Relaxed crystal structures

RhAs2 (P21/c), relaxed in r2SCANh:
{"group": "P2_1/c", "cell": {"a": 6.068, "b": 6.083, "c": 6.153, "beta": 114.31}, "sites": [["Rh", "4e", 0.2278, 0.0009, 0.2116], ["As", "4e", 0.1616, 0.1291, 0.8183], ["As", "4e", 0.3431, 0.6272, 0.1313]]}

Ag2TeBr6 (P21/c), relaxed in r2SCAN+rVV10:
{"group": "P2_1/n", "cell": {"a": 6.743, "b": 7.112, "c": 10.408, "beta": 91.9}, "sites": [["Te", "2a", 0, 0, 0], ["Ag", "4e", 0.9495, 0.595, 0.2656], ["Br", "4e", 0.1504, 0.943, 0.2442], ["Br", "4e", 0.1771, 0.6765, 0.9246], ["Br", "4e", 0.3277, 0.1943, 0.9329]]}
